Relaxed structures from a DFT study of the reaction O-H* + Si2H6 → O-SiH2(SiH3)* + H2 (first ligand exchange) on amorphous SiO2 with 4.1 OH per nm²

They can include metastable forms, forms that only their symmetry keeps from distorting, and reference structures, such as a clean host or a free molecule. Many lattices were held, and may come from another functional. Learned potentials proposed many of the starting structures, and made any amorphous part.

A slab (18 H, 60 O and 31 Si atoms), relaxed in r2SCAN+rVV10 with the first 34 atoms held:
109
Lattice="12.0481 0 0 -0.1842 12.0409 0 0 0 27.5" pbc="T T F"
H 6.495 8.504 6
H 1.397 2.37 6.221
H 5.891 4.253 6.189
H 11.44 11.547 6.236
O 0.269 11.59 6.618
O 0.771 2.226 6.933
O 8.161 3.645 7.092
H 10.634 4.226 7.212
Si 6.606 3.958 7.436
Si 6.571 8.685 7.449
Si 0.771 0.764 7.654
O 7.192 10.182 7.744
H 2.94 4.14 7.884
Si 9.444 3.98 8.027
O 5.941 2.668 8.148
O 7.549 7.546 8.092
O 5.076 8.57 8.086
O 2.237 0.405 8.21
O 6.488 5.182 8.481
O 9.145 0.083 8.704
O 11.695 0.874 8.784
O 9.067 5.368 8.81
O 3.884 10.753 8.875
O 9.703 2.679 8.951
Si 7.654 6.183 8.968
Si 7.948 10.878 9
Si 3.326 0.06 9.346
Si 10.2 1.178 9.301
Si 4.285 9.267 9.312
O 8.806 9.659 9.647
O 2.968 8.441 9.835
O 6.863 11.426 10.101
O 5.329 9.28 10.562
O 2.308 11.819 10.685
Si 3.019 4.283 9.322
O 3.012 5.879 9.453
O 4.473 1.163 9.662
Si 5.364 2.515 9.666
O 4.389 3.749 9.993
O 1.815 3.537 10.115
O 7.336 6.416 10.539
Si 2.855 7.015 10.557
O 6.532 2.627 10.799
O 10.349 1.092 10.903
O 1.398 6.79 11.235
Si 9.173 9.486 11.223
O 11.75 3.266 11.534
O 10.647 10.038 11.509
Si 1.32 3.281 11.639
O 4.129 7.024 11.572
O 9.055 3.199 11.722
O 9.017 7.968 11.702
Si 7.086 11.506 11.709
Si 10.458 2.376 11.893
Si 4.978 8.382 11.915
Si 7.629 2.455 11.976
Si 7.696 7.063 11.975
Si 1.991 0.259 12.139
O 7.96 0.876 12.05
O 8.13 10.354 12.112
O 1.956 1.894 12.222
O 0.306 11.788 12.375
O 6.412 7.939 12.503
O 1.754 4.557 12.571
Si 1.175 6.082 12.678
O 5.824 11.396 12.723
Si 11.398 10.581 12.829
O 4.016 9.233 12.895
O 8.058 6.016 13.142
O 11.711 6.031 13.26
O 2.717 11.564 13.258
O 10.681 1.864 13.4
O 0.172 9.305 13.379
O 7.18 2.824 13.496
O 1.923 7.133 13.689
H 4.563 5.034 13.816
O 10.353 11.244 13.903
Si 3.33 10.235 13.971
Si 1.087 8.389 14.359
Si 5.874 11.376 14.377
Si 10.318 0.718 14.476
H 7.957 10.539 14.59
Si 8.336 6.431 14.714
O 8.752 0.957 14.842
Si 7.42 1.89 14.811
O 6.191 0.849 14.934
Si 11.424 6.179 14.883
O 8.279 8.029 14.895
H 7.463 8.546 14.938
O 2.236 9.422 14.865
O 7.056 10.406 14.911
O 4.498 10.767 14.946
O 9.854 6.027 15.114
Si 4.182 4.924 15.244
H 2.743 4.528 15.29
O 0.042 7.623 15.351
H 5.141 7.943 15.543
O 0.054 4.959 15.714
O 7.269 5.686 15.668
O 11.271 0.862 15.772
H 7.331 4.723 15.796
H 1.015 4.958 15.803
H 4.92 3.806 15.878
O 7.464 2.954 16.042
H 11.495 1.753 16.058
Si 4.473 6.933 16.401
H 3.142 7.475 16.784
H 7.621 2.621 16.93
H 5.259 6.736 17.64

A slab (18 H, 60 O and 31 Si atoms), relaxed in r2SCAN+rVV10 with the first 34 atoms held:
109
Lattice="12.0481 0 0 -0.1842 12.0409 0 0 0 27.5" pbc="T T F"
H 6.495 8.504 6
H 1.397 2.37 6.221
H 5.891 4.253 6.189
H 11.44 11.547 6.236
O 0.269 11.59 6.618
O 0.771 2.226 6.933
O 8.161 3.645 7.092
H 10.634 4.226 7.212
Si 6.606 3.958 7.436
Si 6.571 8.685 7.449
Si 0.771 0.764 7.654
O 7.192 10.182 7.744
H 2.94 4.14 7.884
Si 9.444 3.98 8.027
O 5.941 2.668 8.148
O 7.549 7.546 8.092
O 5.076 8.57 8.086
O 2.237 0.405 8.21
O 6.488 5.182 8.481
O 9.145 0.083 8.704
O 11.695 0.874 8.784
O 9.067 5.368 8.81
O 3.884 10.753 8.875
O 9.703 2.679 8.951
Si 7.654 6.183 8.968
Si 7.948 10.878 9
Si 3.326 0.06 9.346
Si 10.2 1.178 9.301
Si 4.285 9.267 9.312
O 8.806 9.659 9.647
O 2.968 8.441 9.835
O 6.863 11.426 10.101
O 5.329 9.28 10.562
O 2.308 11.819 10.685
Si 3.021 4.284 9.322
O 3.023 5.881 9.447
O 4.472 1.163 9.66
Si 5.365 2.514 9.665
O 4.388 3.747 9.995
O 1.814 3.549 10.12
O 7.332 6.41 10.541
Si 2.855 7.013 10.553
O 6.535 2.626 10.793
O 10.352 1.093 10.902
O 1.395 6.78 11.223
Si 9.176 9.491 11.223
O 11.747 3.264 11.534
O 10.65 10.038 11.513
Si 1.315 3.282 11.641
O 4.128 7.025 11.571
O 9.053 3.199 11.723
O 9.02 7.966 11.691
Si 7.089 11.505 11.714
Si 10.455 2.374 11.898
Si 4.975 8.385 11.913
O 7.97 0.873 12.035
Si 7.628 2.449 11.975
Si 7.696 7.073 11.965
Si 1.992 0.262 12.139
O 8.126 10.345 12.108
O 1.962 1.899 12.221
O 0.306 11.797 12.365
O 6.41 7.938 12.506
O 1.741 4.558 12.58
Si 1.167 6.087 12.672
O 5.833 11.402 12.739
Si 11.398 10.594 12.83
O 4.016 9.234 12.894
O 8.06 6.043 13.155
O 11.704 6.041 13.261
O 2.715 11.563 13.26
O 10.68 1.871 13.406
H 4.452 4.879 13.395
O 0.18 9.324 13.385
O 7.162 2.822 13.483
O 1.916 7.144 13.672
O 10.36 11.259 13.903
Si 3.337 10.238 13.972
Si 1.093 8.399 14.354
Si 5.88 11.402 14.396
Si 10.298 0.728 14.482
Si 8.398 6.496 14.695
O 8.725 0.951 14.815
Si 7.41 1.929 14.842
Si 4.329 4.605 14.846
H 7.641 8.704 14.803
Si 11.446 6.184 14.888
O 8.392 8.09 14.869
O 2.252 9.414 14.872
O 7.074 10.435 14.932
O 4.51 10.76 14.943
H 7.967 10.8 14.892
O 6.189 0.869 14.954
H 4.549 3.166 15.119
O 9.874 6.021 15.134
H 2.951 4.95 15.294
O 0.055 7.63 15.354
O 0.082 4.964 15.708
O 7.348 5.708 15.663
H 5.451 7.427 15.716
O 11.229 0.846 15.794
H 1.034 4.985 15.846
H 7.566 3.87 15.954
O 7.473 2.914 16.107
Si 5.757 6.008 16.053
H 11.266 1.691 16.249
H 5.613 5.82 17.514
H 5.359 2.614 17.803
H 4.758 2.64 18.244

A slab (18 H, 60 O and 31 Si atoms), relaxed in r2SCAN+rVV10 with the first 34 atoms held:
109
Lattice="12.0481 0 0 -0.1842 12.0409 0 0 0 27.5" pbc="T T F"
H 6.495 8.504 6
H 1.397 2.37 6.221
H 5.891 4.253 6.189
H 11.44 11.547 6.235
O 0.269 11.591 6.618
O 0.771 2.226 6.933
O 8.161 3.645 7.092
H 10.633 4.226 7.212
Si 6.606 3.958 7.436
Si 6.571 8.685 7.449
Si 0.771 0.764 7.654
O 7.192 10.182 7.743
H 2.94 4.14 7.884
Si 9.444 3.98 8.027
O 5.941 2.668 8.148
O 7.549 7.546 8.092
O 5.076 8.57 8.086
O 2.237 0.405 8.21
O 6.488 5.182 8.481
O 9.145 0.083 8.704
O 11.695 0.874 8.784
O 9.067 5.368 8.81
O 3.884 10.753 8.875
O 9.703 2.679 8.951
Si 7.654 6.183 8.968
Si 7.948 10.878 9
Si 3.326 0.06 9.347
Si 10.2 1.178 9.301
Si 4.285 9.267 9.312
O 8.806 9.659 9.647
O 2.968 8.441 9.835
O 6.863 11.426 10.101
O 5.329 9.28 10.562
O 2.308 11.819 10.685
Si 3.01 4.29 9.329
O 2.995 5.887 9.462
O 4.472 1.165 9.662
Si 5.365 2.517 9.669
O 4.382 3.749 9.989
O 1.803 3.576 10.148
O 7.32 6.417 10.536
Si 2.848 7.02 10.572
O 6.533 2.629 10.806
O 10.351 1.092 10.903
Si 9.201 9.474 11.214
O 1.404 6.796 11.283
O 10.69 9.991 11.495
O 11.733 3.27 11.566
O 4.136 7.024 11.571
Si 1.303 3.303 11.668
O 9.003 7.959 11.712
Si 7.109 11.49 11.705
O 9.048 3.178 11.785
Si 10.455 2.353 11.925
Si 4.961 8.398 11.909
O 7.961 0.863 12.041
Si 7.609 2.438 12.008
Si 7.656 7.084 11.964
Si 2.019 0.278 12.146
O 8.185 10.364 12.104
O 1.959 1.913 12.223
O 0.343 11.779 12.38
O 6.408 7.999 12.489
O 1.71 4.573 12.63
Si 1.183 6.118 12.746
O 5.865 11.317 12.726
O 3.965 9.25 12.848
Si 11.435 10.566 12.809
O 7.94 6.05 13.169
O 2.779 11.623 13.269
O 10.725 1.81 13.414
O 11.721 6.13 13.357
O 0.236 9.302 13.356
O 7.119 2.771 13.516
O 1.974 7.163 13.722
O 10.372 11.213 13.872
Si 3.378 10.273 13.958
H 4.747 5.676 14.075
Si 1.181 8.45 14.369
Si 5.956 11.28 14.379
Si 10.294 0.674 14.482
H 8.031 10.436 14.514
Si 8.243 6.471 14.723
O 9.708 7.197 14.742
O 8.741 0.952 14.813
Si 11.198 6.611 14.841
O 6.219 0.738 14.943
Si 7.375 1.861 14.866
O 2.288 9.497 14.884
O 7.145 10.275 14.863
O 4.583 10.667 14.94
H 3.113 2.641 15.014
H 7.052 8.364 15.132
H 1.47 4.318 15.448
O 7.116 7.42 15.355
O 0.161 7.755 15.426
Si 4.428 5.535 15.517
O 8.361 5.123 15.63
O 11.208 0.765 15.813
Si 2.836 3.848 15.832
H 9.271 4.958 15.934
O 11.101 5.333 15.855
H 11.898 4.798 15.974
H 7.547 3.715 16.053
H 3.936 6.825 16.061
O 7.314 2.771 16.176
H 5.631 5.109 16.264
H 10.885 1.282 16.554
H 2.757 3.464 17.264

A slab (18 H, 60 O and 31 Si atoms), relaxed in r2SCAN+rVV10 with the first 34 atoms held:
109
Lattice="12.0481 0 0 -0.1842 12.0409 0 0 0 27.5" pbc="T T F"
H 6.495 8.504 6
H 1.397 2.37 6.221
H 5.891 4.253 6.189
H 11.44 11.547 6.235
O 0.269 11.591 6.618
O 0.771 2.226 6.933
O 8.161 3.645 7.092
H 10.633 4.226 7.212
Si 6.606 3.958 7.436
Si 6.571 8.685 7.449
Si 0.771 0.764 7.654
O 7.192 10.182 7.743
H 2.94 4.14 7.884
Si 9.444 3.98 8.027
O 5.941 2.668 8.148
O 7.549 7.546 8.092
O 5.076 8.57 8.086
O 2.237 0.405 8.21
O 6.488 5.182 8.481
O 9.145 0.083 8.704
O 11.695 0.874 8.784
O 9.067 5.368 8.81
O 3.884 10.753 8.875
O 9.703 2.679 8.951
Si 7.654 6.183 8.968
Si 7.948 10.878 9
Si 3.326 0.06 9.347
Si 10.2 1.178 9.301
Si 4.285 9.267 9.312
O 8.806 9.659 9.647
O 2.968 8.441 9.835
O 6.863 11.426 10.101
O 5.329 9.28 10.562
O 2.308 11.819 10.685
Si 3.013 4.288 9.328
O 3.002 5.885 9.458
O 4.472 1.164 9.661
Si 5.366 2.516 9.669
O 4.384 3.748 9.991
O 1.806 3.57 10.142
O 7.322 6.418 10.537
Si 2.85 7.018 10.566
O 6.533 2.625 10.805
O 10.352 1.095 10.904
Si 9.194 9.474 11.217
O 1.4 6.797 11.263
O 10.678 10.001 11.509
O 11.731 3.277 11.554
O 4.134 7.023 11.572
Si 1.301 3.304 11.661
O 9.002 7.96 11.715
Si 7.103 11.492 11.705
O 9.043 3.181 11.78
Si 10.453 2.363 11.917
Si 4.961 8.396 11.909
O 7.964 0.862 12.036
Si 7.608 2.435 12.009
Si 7.658 7.08 11.967
Si 2.01 0.275 12.144
O 8.172 10.359 12.107
O 1.947 1.91 12.223
O 0.335 11.777 12.386
O 6.407 7.993 12.491
O 1.709 4.577 12.615
Si 1.18 6.12 12.725
O 5.856 11.326 12.723
O 3.966 9.251 12.846
Si 11.42 10.573 12.826
O 7.947 6.046 13.169
O 11.716 6.126 13.328
O 2.769 11.617 13.268
O 10.728 1.83 13.411
O 0.211 9.307 13.383
O 7.118 2.765 13.515
O 1.966 7.166 13.701
O 10.359 11.228 13.892
Si 3.368 10.266 13.957
Si 1.169 8.437 14.369
Si 5.944 11.281 14.376
Si 10.287 0.707 14.478
H 8.003 10.408 14.452
H 3.367 3.05 14.666
Si 8.247 6.45 14.73
O 8.727 0.945 14.806
Si 11.205 6.571 14.827
O 9.717 7.168 14.759
O 6.204 0.736 14.946
Si 7.363 1.86 14.871
O 2.282 9.481 14.88
O 7.134 10.274 14.853
O 4.57 10.671 14.94
H 7.036 8.332 15.132
H 1.025 3.288 15.164
O 7.123 7.394 15.369
O 0.16 7.72 15.422
O 8.355 5.097 15.628
H 11.821 4.59 15.745
O 11.222 0.961 15.778
Si 2.373 3.052 15.766
O 11.128 5.263 15.799
H 9.269 4.907 15.906
H 7.532 3.705 16.069
H 1.833 11.952 16.062
O 7.28 2.764 16.18
H 11.036 0.481 16.588
H 2.648 4.2 16.669
Si 2.357 1.045 16.953
H 3.685 0.809 17.568
H 1.334 1.119 18.029

A slab (18 H, 60 O and 31 Si atoms), relaxed in r2SCAN+rVV10 with the first 34 atoms held:
109
Lattice="12.0481 0 0 -0.1842 12.0409 0 0 0 27.5" pbc="T T F"
H 6.495 8.504 6
H 1.397 2.37 6.221
H 5.891 4.253 6.189
H 11.44 11.547 6.235
O 0.269 11.591 6.618
O 0.771 2.226 6.933
O 8.161 3.645 7.092
H 10.633 4.226 7.212
Si 6.606 3.958 7.436
Si 6.571 8.685 7.449
Si 0.771 0.764 7.654
O 7.192 10.182 7.743
H 2.94 4.14 7.884
Si 9.444 3.98 8.027
O 5.941 2.668 8.148
O 7.549 7.546 8.092
O 5.076 8.57 8.086
O 2.237 0.405 8.21
O 6.488 5.182 8.481
O 9.145 0.083 8.704
O 11.695 0.874 8.784
O 9.067 5.368 8.81
O 3.884 10.753 8.875
O 9.703 2.679 8.951
Si 7.654 6.183 8.968
Si 7.948 10.878 9
Si 3.326 0.06 9.347
Si 10.2 1.178 9.301
Si 4.285 9.267 9.312
O 8.806 9.659 9.647
O 2.968 8.441 9.835
O 6.863 11.426 10.101
O 5.329 9.28 10.562
O 2.308 11.819 10.685
Si 3.011 4.288 9.327
O 2.997 5.884 9.462
O 4.473 1.165 9.663
Si 5.367 2.518 9.673
O 4.381 3.749 9.99
O 1.801 3.567 10.138
O 7.32 6.416 10.537
Si 2.848 7.02 10.569
O 6.525 2.637 10.821
O 10.357 1.092 10.902
Si 9.194 9.471 11.216
O 1.398 6.802 11.268
O 10.686 9.986 11.488
O 11.73 3.273 11.564
O 4.131 7.026 11.575
Si 1.298 3.302 11.657
O 8.999 7.958 11.716
Si 7.108 11.494 11.706
O 9.051 3.183 11.775
Si 10.453 2.354 11.92
Si 4.959 8.398 11.91
O 7.974 0.866 12.011
Si 7.617 2.437 12.011
Si 7.654 7.08 11.967
Si 2.01 0.277 12.141
O 8.179 10.363 12.107
O 1.947 1.912 12.225
O 0.334 11.777 12.364
O 6.405 7.995 12.491
O 1.708 4.578 12.608
Si 1.179 6.122 12.727
O 5.867 11.345 12.735
Si 11.444 10.55 12.796
O 3.971 9.256 12.853
O 7.934 6.046 13.173
O 11.714 6.126 13.328
O 0.255 9.29 13.329
O 2.763 11.617 13.266
O 10.718 1.807 13.411
H 4.289 3.325 13.446
O 7.17 2.746 13.538
O 1.971 7.157 13.709
O 10.4 11.18 13.886
Si 3.366 10.273 13.96
Si 1.178 8.437 14.36
Si 5.942 11.296 14.39
Si 10.306 0.655 14.461
H 8.002 10.445 14.542
H 3.754 5.319 14.713
Si 8.234 6.465 14.732
O 9.706 7.182 14.746
O 8.729 0.819 14.752
Si 3.98 3.855 14.796
Si 11.193 6.586 14.82
Si 7.43 1.817 14.874
O 2.28 9.488 14.884
O 7.111 10.267 14.871
O 4.56 10.693 14.943
O 6.216 0.75 14.971
H 0.858 3.289 15
H 7.025 8.351 15.124
O 7.112 7.414 15.364
O 0.146 7.743 15.406
H 2.144 1.319 15.473
O 8.343 5.122 15.645
Si 2.095 2.787 15.672
H 5.123 3.6 15.703
H 11.765 4.578 15.722
O 11.213 0.929 15.774
O 11.115 5.288 15.805
H 9.261 4.942 15.92
H 7.642 3.664 16.07
O 7.513 2.701 16.197
H 11.064 0.402 16.562
H 1.941 3.077 17.121

A slab (18 H, 60 O and 31 Si atoms), relaxed in r2SCAN+rVV10 with the first 34 atoms held:
109
Lattice="12.0481 0 0 -0.1842 12.0409 0 0 0 27.5" pbc="T T F"
H 6.495 8.504 6
H 1.397 2.37 6.221
H 5.891 4.253 6.189
H 11.44 11.547 6.236
O 0.269 11.59 6.618
O 0.771 2.226 6.933
O 8.161 3.645 7.092
H 10.634 4.226 7.212
Si 6.606 3.958 7.436
Si 6.571 8.685 7.449
Si 0.771 0.764 7.654
O 7.192 10.182 7.744
H 2.94 4.14 7.884
Si 9.444 3.98 8.027
O 5.941 2.668 8.148
O 7.549 7.546 8.092
O 5.076 8.57 8.086
O 2.237 0.405 8.21
O 6.488 5.182 8.481
O 9.145 0.083 8.704
O 11.695 0.874 8.784
O 9.067 5.368 8.81
O 3.884 10.753 8.875
O 9.703 2.679 8.951
Si 7.654 6.183 8.968
Si 7.948 10.878 9
Si 3.326 0.06 9.346
Si 10.2 1.178 9.301
Si 4.285 9.267 9.312
O 8.806 9.659 9.647
O 2.968 8.441 9.835
O 6.863 11.426 10.101
O 5.329 9.28 10.562
O 2.308 11.819 10.685
Si 3.014 4.29 9.328
O 2.996 5.887 9.46
O 4.471 1.166 9.661
Si 5.366 2.517 9.671
O 4.386 3.752 9.99
O 1.809 3.571 10.143
O 7.321 6.417 10.536
Si 2.847 7.019 10.57
O 6.53 2.625 10.812
O 10.355 1.095 10.902
Si 9.197 9.473 11.215
O 1.402 6.795 11.278
O 11.733 3.282 11.549
O 10.684 9.994 11.503
O 4.135 7.023 11.571
Si 1.303 3.303 11.661
O 9.002 7.958 11.712
Si 7.108 11.491 11.705
O 9.045 3.182 11.773
Si 10.456 2.366 11.912
Si 4.961 8.396 11.909
O 7.969 0.861 12.035
Si 7.612 2.435 12.01
Si 7.657 7.081 11.965
Si 2.014 0.276 12.145
O 8.179 10.36 12.105
O 1.949 1.91 12.221
O 0.339 11.774 12.382
O 6.408 7.994 12.49
O 1.714 4.572 12.622
Si 1.184 6.115 12.741
O 5.863 11.325 12.725
O 3.968 9.249 12.85
Si 11.428 10.566 12.818
O 7.944 6.047 13.168
O 2.774 11.619 13.269
O 10.732 1.83 13.402
O 11.724 6.122 13.355
O 0.225 9.301 13.37
O 7.138 2.76 13.523
O 1.974 7.163 13.715
O 10.369 11.217 13.887
Si 3.376 10.272 13.958
H 4.771 5.589 14.137
Si 1.179 8.443 14.37
Si 5.957 11.279 14.378
Si 10.316 0.701 14.472
H 8.021 10.42 14.477
Si 8.247 6.463 14.726
O 9.713 7.189 14.745
O 8.757 0.935 14.815
Si 11.201 6.594 14.842
Si 7.395 1.851 14.876
O 2.285 9.494 14.883
O 7.144 10.266 14.852
O 4.58 10.671 14.94
O 6.234 0.73 14.951
H 7.05 8.354 15.123
H 3.127 2.573 15.168
H 1.468 4.274 15.404
O 7.121 7.414 15.357
O 0.164 7.74 15.429
O 8.359 5.116 15.632
Si 4.413 5.495 15.575
O 11.281 0.955 15.747
O 11.093 5.313 15.846
Si 2.805 3.825 15.897
H 11.854 4.723 15.934
H 9.273 4.936 15.921
H 7.556 3.705 16.063
H 3.897 6.801 16.054
O 7.319 2.761 16.182
H 5.603 5.111 16.367
H 11.182 0.406 16.528
H 2.639 3.522 17.341

A slab (12 H, 60 O and 29 Si atoms), relaxed in r2SCAN+rVV10 with the first 34 atoms held:
101
Lattice="12.0481 0 0 -0.1842 12.0409 0 0 0 27.5" pbc="T T F"
H 6.495 8.504 6
H 1.397 2.37 6.221
H 5.891 4.253 6.189
H 11.44 11.547 6.236
O 0.269 11.59 6.618
O 0.771 2.226 6.933
O 8.161 3.645 7.092
H 10.634 4.226 7.212
Si 6.606 3.958 7.436
Si 6.571 8.685 7.449
Si 0.771 0.764 7.654
O 7.192 10.182 7.744
H 2.94 4.14 7.884
Si 9.444 3.98 8.027
O 5.941 2.668 8.148
O 7.549 7.546 8.092
O 5.076 8.57 8.086
O 2.237 0.405 8.21
O 6.488 5.182 8.481
O 9.145 0.083 8.704
O 11.695 0.874 8.784
O 9.067 5.368 8.81
O 3.884 10.753 8.875
O 9.703 2.679 8.951
Si 7.654 6.183 8.968
Si 7.948 10.878 9
Si 3.326 0.06 9.346
Si 10.2 1.178 9.301
Si 4.285 9.267 9.312
O 8.806 9.659 9.647
O 2.968 8.441 9.835
O 6.863 11.426 10.101
O 5.329 9.28 10.562
O 2.308 11.819 10.685
Si 3.023 4.287 9.322
O 3.024 5.884 9.443
O 4.472 1.163 9.661
Si 5.362 2.514 9.663
O 4.391 3.749 9.993
O 1.82 3.551 10.124
O 7.338 6.414 10.54
Si 2.859 7.013 10.554
O 6.536 2.619 10.789
O 10.35 1.097 10.903
O 1.401 6.775 11.228
Si 9.174 9.487 11.224
O 11.756 3.271 11.536
O 10.643 10.049 11.518
Si 1.326 3.288 11.648
O 4.132 7.021 11.57
O 9.053 3.202 11.715
O 9.022 7.966 11.696
Si 7.087 11.506 11.708
Si 10.459 2.385 11.89
Si 4.981 8.38 11.913
Si 7.63 2.456 11.969
Si 7.701 7.063 11.976
Si 1.99 0.261 12.14
O 7.96 0.875 12.058
O 8.128 10.352 12.111
O 1.963 1.896 12.222
O 0.301 11.803 12.379
O 6.417 7.942 12.5
O 1.761 4.557 12.59
Si 1.177 6.083 12.68
O 5.821 11.389 12.715
Si 11.383 10.605 12.838
O 4.016 9.228 12.893
O 8.064 6.021 13.147
O 11.71 6.031 13.258
O 2.714 11.558 13.258
O 10.675 1.886 13.402
O 0.161 9.337 13.403
O 7.164 2.837 13.478
O 1.91 7.152 13.678
O 10.331 11.277 13.903
Si 3.334 10.23 13.969
Si 1.082 8.404 14.357
Si 5.878 11.375 14.367
Si 10.301 0.751 14.484
H 7.973 10.573 14.577
Si 8.351 6.455 14.714
Si 7.387 1.918 14.804
O 6.179 0.852 14.912
O 8.742 1.018 14.866
Si 11.429 6.19 14.878
O 8.348 8.061 14.855
H 7.541 8.59 14.92
O 2.244 9.419 14.873
O 7.076 10.425 14.903
O 4.509 10.753 14.941
O 9.864 6.015 15.108
O 0.044 7.632 15.355
O 0.097 4.984 15.707
O 7.275 5.777 15.696
O 11.259 0.882 15.778
H 7.232 4.811 15.768
O 7.348 2.996 16.022
H 11.475 1.77 16.078
H 0.974 5.16 16.057
H 7.506 2.687 16.917

A slab (16 H, 60 O and 31 Si atoms), relaxed in r2SCAN+rVV10 with the first 34 atoms held:
107
Lattice="12.0481 0 0 -0.1842 12.0409 0 0 0 27.5" pbc="T T F"
H 6.495 8.504 6
H 1.397 2.37 6.221
H 5.891 4.253 6.189
H 11.44 11.547 6.235
O 0.269 11.591 6.618
O 0.771 2.226 6.933
O 8.161 3.645 7.092
H 10.633 4.226 7.212
Si 6.606 3.958 7.436
Si 6.571 8.685 7.449
Si 0.771 0.764 7.654
O 7.192 10.182 7.743
H 2.94 4.14 7.884
Si 9.444 3.98 8.027
O 5.941 2.668 8.148
O 7.549 7.546 8.092
O 5.076 8.57 8.086
O 2.237 0.405 8.21
O 6.488 5.182 8.481
O 9.145 0.083 8.704
O 11.695 0.874 8.784
O 9.067 5.368 8.81
O 3.884 10.753 8.875
O 9.703 2.679 8.951
Si 7.654 6.183 8.968
Si 7.948 10.878 9
Si 3.326 0.06 9.347
Si 10.2 1.178 9.301
Si 4.285 9.267 9.312
O 8.806 9.659 9.647
O 2.968 8.441 9.835
O 6.863 11.426 10.101
O 5.329 9.28 10.562
O 2.308 11.819 10.685
Si 3.016 4.297 9.328
O 3.013 5.894 9.456
O 4.471 1.164 9.661
Si 5.366 2.516 9.669
O 4.383 3.748 9.99
O 1.804 3.597 10.151
O 7.323 6.419 10.537
Si 2.853 7.019 10.572
O 6.53 2.627 10.806
O 10.353 1.095 10.902
Si 9.196 9.476 11.217
O 1.409 6.782 11.278
O 10.682 10.002 11.508
O 11.728 3.282 11.55
O 4.136 7.027 11.577
Si 1.296 3.313 11.665
O 9.005 7.961 11.713
Si 7.107 11.494 11.706
O 9.043 3.185 11.771
Si 10.451 2.365 11.912
Si 4.964 8.4 11.91
O 7.966 0.866 12.034
Si 7.609 2.439 12.008
Si 7.659 7.084 11.966
Si 2.011 0.281 12.141
O 8.179 10.364 12.106
O 1.947 1.915 12.209
O 0.336 11.786 12.387
O 6.41 7.999 12.489
O 1.697 4.568 12.648
Si 1.183 6.118 12.747
O 5.863 11.33 12.726
O 3.97 9.26 12.845
Si 11.426 10.574 12.822
O 7.945 6.052 13.17
O 2.764 11.626 13.273
O 10.727 1.83 13.403
O 11.72 6.137 13.352
O 0.23 9.313 13.371
O 7.128 2.771 13.516
O 1.973 7.169 13.716
O 10.376 11.229 13.898
Si 3.375 10.277 13.955
Si 1.179 8.449 14.37
Si 5.952 11.293 14.38
Si 10.295 0.706 14.48
H 8.026 10.454 14.541
Si 8.243 6.465 14.729
O 8.74 0.954 14.806
H 2.687 2.293 14.818
Si 11.201 6.603 14.843
O 9.711 7.188 14.751
O 6.218 0.747 14.946
Si 7.377 1.87 14.874
O 2.294 9.491 14.882
O 7.133 10.28 14.866
O 4.573 10.686 14.939
H 7.042 8.351 15.136
O 7.116 7.41 15.362
O 0.162 7.751 15.428
O 8.354 5.114 15.63
O 11.166 0.917 15.808
O 11.109 5.319 15.845
H 9.261 4.938 15.936
H 11.878 4.755 15.995
H 7.542 3.719 16.066
Si 2.054 2.417 16.151
O 7.296 2.777 16.18
H 1.335 3.729 16.175
H 0.926 11.424 16.256
Si 0.527 0.699 16.623
H 3.096 2.467 17.205
H 0.216 0.702 18.071

A slab (16 H, 60 O and 31 Si atoms), relaxed in r2SCAN+rVV10 with the first 34 atoms held:
107
Lattice="12.0481 0 0 -0.1842 12.0409 0 0 0 27.5" pbc="T T F"
H 6.495 8.504 6
H 1.397 2.37 6.221
H 5.891 4.253 6.189
H 11.44 11.547 6.235
O 0.269 11.591 6.618
O 0.771 2.226 6.933
O 8.161 3.645 7.092
H 10.633 4.226 7.212
Si 6.606 3.958 7.436
Si 6.571 8.685 7.449
Si 0.771 0.764 7.654
O 7.192 10.182 7.743
H 2.94 4.14 7.884
Si 9.444 3.98 8.027
O 5.941 2.668 8.148
O 7.549 7.546 8.092
O 5.076 8.57 8.086
O 2.237 0.405 8.21
O 6.488 5.182 8.481
O 9.145 0.083 8.704
O 11.695 0.874 8.784
O 9.067 5.368 8.81
O 3.884 10.753 8.875
O 9.703 2.679 8.951
Si 7.654 6.183 8.968
Si 7.948 10.878 9
Si 3.326 0.06 9.347
Si 10.2 1.178 9.301
Si 4.285 9.267 9.312
O 8.806 9.659 9.647
O 2.968 8.441 9.835
O 6.863 11.426 10.101
O 5.329 9.28 10.562
O 2.308 11.819 10.685
Si 3.017 4.294 9.329
O 3.008 5.89 9.46
O 4.472 1.164 9.661
Si 5.368 2.515 9.671
O 4.387 3.748 9.991
O 1.809 3.586 10.153
O 7.321 6.418 10.536
Si 2.852 7.02 10.572
O 6.533 2.62 10.811
O 10.355 1.093 10.903
Si 9.2 9.47 11.213
O 1.408 6.791 11.28
O 10.691 9.99 11.484
O 11.732 3.278 11.556
O 4.137 7.026 11.576
Si 1.301 3.311 11.668
O 9.006 7.956 11.712
Si 7.111 11.488 11.705
O 9.048 3.178 11.779
Si 10.456 2.359 11.918
Si 4.963 8.4 11.91
O 7.971 0.858 12.04
Si 7.613 2.432 12.013
Si 7.658 7.082 11.965
Si 2.014 0.281 12.143
O 8.183 10.358 12.103
O 1.951 1.916 12.224
O 0.338 11.784 12.381
O 6.41 7.999 12.489
O 1.699 4.574 12.641
Si 1.183 6.124 12.747
O 5.867 11.32 12.725
O 3.966 9.256 12.846
Si 11.429 10.567 12.8
O 7.941 6.048 13.169
O 2.774 11.628 13.269
O 10.736 1.822 13.41
O 11.718 6.142 13.35
O 0.236 9.31 13.351
O 7.136 2.761 13.523
O 1.972 7.173 13.72
O 10.352 11.209 13.854
Si 3.378 10.278 13.955
Si 1.178 8.457 14.365
Si 5.963 11.277 14.379
Si 10.307 0.675 14.466
H 8.028 10.409 14.495
Si 8.238 6.463 14.728
O 9.702 7.194 14.747
O 8.763 0.955 14.824
Si 11.195 6.617 14.837
O 6.24 0.729 14.95
Si 7.392 1.858 14.879
O 2.284 9.507 14.881
O 7.144 10.261 14.856
O 4.582 10.675 14.937
H 7.035 8.343 15.141
H 2.577 1.833 15.239
O 7.108 7.401 15.363
O 0.152 7.767 15.421
H 1.475 3.948 15.496
O 8.356 5.111 15.628
O 11.239 0.774 15.765
O 11.112 5.334 15.842
H 11.887 4.766 15.938
H 9.263 4.94 15.937
H 7.543 3.711 16.068
Si 1.839 2.683 16.205
O 7.311 2.766 16.186
Si 11.945 1.617 16.981
H 2.715 3.052 17.342
H 10.993 2.628 17.516
H 0.234 0.661 18.06
